Relaxed structures: Fm-3m HfN(100) on P4/mbm Ta3B2(100)

2 cells of HfN(100) on 1 of Ta3B2(100), with [011] along [001]; the film is strained by +2.8% and −3.4% in the plane and +0.2% along its normal. The learned potential PET-MAD placed the film on the substrate, for up to three pairs of terminations. DFT then relaxed up to 6 Å on each side of the interface, with the rest of the substrate held and the rest of the film rigid, and the same atoms of each slab alone.

The interface (8 B, 12 Hf, 12 N and 12 Ta atoms), relaxed in r2SCAN+rVV10:
44
Lattice="3.2802 0 0 0 6.1691 0 0 0 38.4" pbc="T T F"
Ta 1.639 0.912 6.822
B 3.279 5.575 7.296
Ta 3.279 3.094 7.61
B 3.278 0.746 8.491
Ta 1.64 5.08 8.887
Ta 1.64 2.004 9.726
B 3.279 3.754 10.16
Ta 0 0.01 10.849
B 0 2.416 11.493
Ta 1.64 4.179 11.926
Ta 1.64 1.094 12.822
B 0 5.501 13.271
Ta 0 3.095 13.913
B 0 0.659 14.597
Ta 1.64 5.102 15.025
Ta 1.64 1.97 15.862
B 0 3.782 16.289
Ta 0 0.021 17.129
B 0 2.421 17.533
Ta 1.64 4.035 17.99
Hf 0.001 2.368 19.998
Hf 0.001 5.566 20.115
N 1.641 3.963 20.197
N 1.641 0.919 20.349
N 0.001 2.432 22.419
Hf 1.641 3.96 22.417
N 0.001 5.506 22.403
Hf 1.641 0.887 22.481
N 1.641 0.884 24.748
Hf 0.001 2.426 24.722
N 1.641 3.964 24.705
Hf 0.001 5.505 24.718
Hf 1.641 0.882 26.978
N 0.001 2.424 26.978
Hf 1.641 3.967 26.978
N 0.001 5.509 26.978
Hf 0.002 2.423 29.228
Hf 0.002 5.508 29.228
N 1.645 0.881 29.251
N 1.645 3.966 29.251
Hf 1.646 0.882 31.392
Hf 1.646 3.967 31.392
N 0.008 2.425 31.588
N 0.008 5.509 31.588

The slab of P4/mbm Ta3B2(100) alone (8 B and 12 Ta atoms), relaxed in r2SCAN+rVV10:
20
Lattice="3.2802 0 0 0 6.1691 0 0 0 25.6" pbc="T T F"
Ta 1.639 0.912 7.247
B 3.279 5.575 7.721
Ta 3.279 3.094 8.036
B 3.278 0.746 8.916
Ta 1.64 5.08 9.313
Ta 1.64 2.004 10.152
B 3.279 3.754 10.586
Ta 0 0.01 11.275
B 0 2.416 11.918
Ta 1.64 4.179 12.352
Ta 1.64 1.094 13.248
B 0 5.497 13.69
Ta 0 3.086 14.34
B 0 0.653 15.026
Ta 1.64 5.103 15.456
Ta 1.64 1.962 16.304
B 0 3.852 16.686
Ta 0 0.038 17.577
B 0 2.535 17.895
Ta 1.64 4.029 18.364

The strained slab of Fm-3m HfN(100) alone (12 Hf and 12 N atoms), relaxed in r2SCAN+rVV10:
24
Lattice="3.2802 0 0 0 6.1691 0 0 0 25.6" pbc="T T F"
N 1.641 0.901 7.086
N 1.641 3.986 7.086
Hf 0.001 2.444 7.269
Hf 0.001 5.528 7.269
Hf 1.641 0.901 9.445
N 0.001 2.444 9.378
Hf 1.641 3.986 9.445
N 0.001 5.528 9.378
Hf 0.001 2.444 11.629
Hf 0.001 5.529 11.629
N 1.641 0.902 11.712
N 1.641 3.986 11.712
Hf 1.641 0.902 13.924
N 0.001 2.444 13.924
Hf 1.641 3.986 13.924
N 0.001 5.529 13.924
N 1.645 0.901 16.197
Hf 0.002 2.443 16.174
N 1.645 3.986 16.197
Hf 0.002 5.528 16.174
Hf 1.645 0.902 18.337
Hf 1.645 3.986 18.337
N 0.007 2.444 18.534
N 0.007 5.529 18.534

The interface (8 B, 12 Hf, 12 N and 12 Ta atoms), relaxed in r2SCAN+rVV10:
44
Lattice="3.2802 0 0 0 6.1691 0 0 0 38.4" pbc="T T F"
B 3.277 2.486 6.765
Ta 1.637 4.103 6.966
Ta 1.638 1.071 7.728
B 3.278 5.458 8.24
Ta 0 3.09 8.938
B 3.279 0.67 9.512
Ta 1.639 5.093 9.996
Ta 1.639 1.975 10.874
B 0 3.758 11.318
Ta 0 0 11.971
B 0 2.415 12.64
Ta 1.64 4.177 13.07
Ta 1.64 1.086 13.945
B 0 5.495 14.384
Ta 0 3.081 15.071
B 0 0.676 15.723
Ta 1.64 5.082 16.163
Ta 1.64 1.989 16.988
B 0 3.82 17.462
Ta 0 0.001 18.087
Hf 1.64 4.111 19.507
N 3.28 5.749 20.22
Hf 1.64 1.164 20.251
N 3.28 2.732 20.341
Hf 3.28 5.725 22.417
N 1.639 1.118 22.459
Hf 3.28 2.679 22.48
N 1.639 4.22 22.55
Hf 1.639 1.127 24.721
N 3.279 5.737 24.75
N 3.279 2.676 24.781
Hf 1.639 4.198 24.765
N 1.64 1.126 27.019
Hf 0 2.668 27.019
N 1.64 4.211 27.019
Hf 0 5.753 27.019
Hf 1.641 1.125 29.269
N 0.004 2.668 29.292
Hf 1.641 4.21 29.269
N 0.004 5.752 29.292
Hf 0.004 2.669 31.433
Hf 0.004 5.753 31.433
N 1.646 1.127 31.63
N 1.646 4.211 31.63

The slab of P4/mbm Ta3B2(100) alone (8 B and 12 Ta atoms), relaxed in r2SCAN+rVV10:
20
Lattice="3.2802 0 0 0 6.1691 0 0 0 25.6" pbc="T T F"
B 3.277 2.486 7.137
Ta 1.637 4.103 7.338
Ta 1.638 1.071 8.101
B 3.278 5.458 8.612
Ta 0 3.09 9.31
B 3.279 0.67 9.884
Ta 1.639 5.093 10.368
Ta 1.639 1.975 11.246
B 0 3.758 11.69
Ta 0 0 12.343
B 0 2.415 13.013
Ta 1.64 4.174 13.437
Ta 1.64 1.082 14.335
B 0 5.489 14.727
Ta 0 3.049 15.43
B 0 0.691 16.172
Ta 1.64 5.1 16.497
Ta 1.64 2.006 17.453
B 0 3.834 17.655
Ta 0 6.012 18.488

The interface (8 B, 12 Hf, 12 N and 12 Ta atoms), relaxed in r2SCAN+rVV10:
44
Lattice="3.2802 0 0 0 6.1691 0 0 0 38.4" pbc="T T F"
Ta 3.28 0.153 6.764
B 3.278 2.331 7.606
Ta 1.638 4.154 7.812
Ta 1.639 1.045 8.733
B 3.279 5.463 9.08
Ta 0 3.098 9.8
B 3.279 0.662 10.49
Ta 1.639 5.074 10.893
Ta 1.639 1.992 11.797
B 0 3.754 12.211
Ta 0 0 12.881
B 3.28 2.411 13.535
Ta 1.64 4.209 13.995
Ta 1.64 1.062 14.884
B 0 5.495 15.381
Ta 0 3.07 15.878
B 0 0.708 16.632
Ta 1.64 5.105 17.215
Ta 1.64 1.983 17.952
B 0 3.663 17.966
Hf 0 0.292 19.927
Hf 3.28 3.449 20.19
N 1.64 1.887 20.251
N 1.64 4.989 20.384
N 0 0.353 22.415
Hf 1.64 1.869 22.466
N 3.28 3.427 22.479
Hf 1.64 4.987 22.521
N 1.64 1.884 24.747
Hf 0 0.343 24.765
Hf 0 3.428 24.758
N 1.64 4.97 24.786
N 0 0.344 27.018
Hf 1.641 1.886 27.018
N 0 3.428 27.018
Hf 1.641 4.97 27.018
Hf 0.002 0.343 29.268
N 1.644 1.885 29.291
Hf 0.002 3.427 29.268
N 1.644 4.97 29.291
Hf 1.645 1.886 31.431
Hf 1.645 4.971 31.431
N 0.007 0.344 31.628
N 0.007 3.429 31.628

The slab of P4/mbm Ta3B2(100) alone (8 B and 12 Ta atoms), relaxed in r2SCAN+rVV10:
20
Lattice="3.2802 0 0 0 6.1691 0 0 0 25.6" pbc="T T F"
Ta 3.28 0.153 7.137
B 3.278 2.331 7.979
Ta 1.638 4.154 8.185
Ta 1.639 1.045 9.106
B 3.279 5.463 9.453
Ta 0 3.098 10.173
B 3.279 0.662 10.863
Ta 1.639 5.074 11.266
Ta 1.639 1.992 12.171
B 0 3.754 12.585
Ta 0 0 13.254
B 3.28 2.412 13.918
Ta 1.64 4.201 14.366
Ta 1.64 1.06 15.253
B 0 5.498 15.742
Ta 0 3.078 16.299
B 0 0.71 17.022
Ta 1.64 5.097 17.509
Ta 1.64 2.09 18.269
B 0 3.689 18.499
